Relaxed structures: Pm-3m LaPb3(111) on Fm-3m Cu(111)

1 cell of LaPb3(111) on 7 of Cu(111), with [01-1] along [2-31]; the film is strained by −4.0% and −4.0% in the plane and +3.5% along its normal. The learned potential PET-MAD placed the film on the substrate, for up to three pairs of terminations. DFT then relaxed up to 6 Å on each side of the interface, with the rest of the substrate held and the rest of the film rigid, and the same atoms of each slab alone.

The interface (42 Cu, 5 La and 15 Pb atoms), relaxed in r2SCAN+rVV10:
62
Lattice="-1.262 6.5574 0 -5.0479 -4.3716 0 0 0 38.4" pbc="T T F"
Cu -5.047 -1.462 6.98
Cu -2.523 -1.462 6.98
Cu -3.785 0.724 6.98
Cu -1.261 0.724 6.98
Cu -5.047 2.91 6.98
Cu -2.523 2.91 6.98
Cu -1.261 5.095 6.98
Cu -5.048 -2.92 9.008
Cu -3.786 -0.734 9.008
Cu -1.262 -0.734 9.008
Cu -5.048 1.452 9.008
Cu -2.524 1.452 9.008
Cu -3.786 3.638 9.008
Cu -1.262 3.638 9.008
Cu -3.781 -2.184 11.04
Cu -5.043 0.002 11.04
Cu -2.519 0.002 11.04
Cu -6.305 2.188 11.04
Cu -3.781 2.188 11.04
Cu -1.257 2.188 11.04
Cu -2.519 4.374 11.04
Cu -5.047 -1.457 13.091
Cu -2.514 -1.458 13.088
Cu -3.781 0.732 13.091
Cu -1.261 0.733 13.105
Cu -5.048 2.928 13.092
Cu -2.533 2.911 13.09
Cu -1.263 5.106 13.09
Cu -3.757 -0.745 15.11
Cu -5.043 1.474 15.107
Cu -1.274 3.627 15.108
Cu -5.04 -2.918 15.161
Cu -1.255 -0.736 15.161
Cu -2.52 1.453 15.165
Cu -3.778 3.638 15.169
Cu -5.04 -0.002 17.036
Cu -3.774 -2.148 17.219
Cu -2.538 0.016 17.215
Cu -3.818 2.166 17.222
Cu -1.225 2.193 17.209
Cu -2.482 4.344 17.219
Cu -1.261 6.524 17.21
Pb -4.404 -3.286 19.638
Pb -1.871 -1.094 19.645
Pb -2.502 2.171 19.644
La -5.029 -0.003 19.89
Pb -3.762 -1.506 22.693
La -1.243 0.69 22.7
Pb -4.396 1.786 22.716
Pb -1.891 3.965 22.693
Pb -3.145 0.295 25.591
Pb -0.621 2.481 25.591
La -3.776 3.574 25.591
Pb -1.252 5.76 25.591
La -5.048 -0.073 28.394
Pb -4.369 -3.342 28.519
Pb -1.91 -1.208 28.52
Pb -2.555 2.154 28.523
La -1.272 0.655 31.18
Pb -3.796 -1.522 31.52
Pb -4.428 1.754 31.524
Pb -1.895 3.935 31.508

The strained slab of Pm-3m LaPb3(111) alone (5 La and 15 Pb atoms), relaxed in r2SCAN+rVV10:
20
Lattice="-1.262 6.5574 0 -5.0479 -4.3716 0 0 0 25.6" pbc="T T F"
Pb -1.853 -1.068 6.839
Pb -4.43 -3.297 6.889
Pb -2.467 2.144 6.893
La -5.019 -0.008 7.174
Pb -3.734 -1.538 9.823
Pb -1.917 3.953 9.829
Pb -4.388 1.799 9.865
La -1.239 0.687 10
Pb -3.13 0.317 12.798
Pb -0.606 2.503 12.798
La -3.761 3.596 12.798
Pb -1.237 5.781 12.798
La -5.033 -0.051 15.601
Pb -4.355 -3.32 15.726
Pb -1.895 -1.186 15.727
Pb -2.54 2.176 15.729
La -1.257 0.677 18.387
Pb -3.781 -1.5 18.727
Pb -4.413 1.776 18.731
Pb -1.881 3.957 18.714
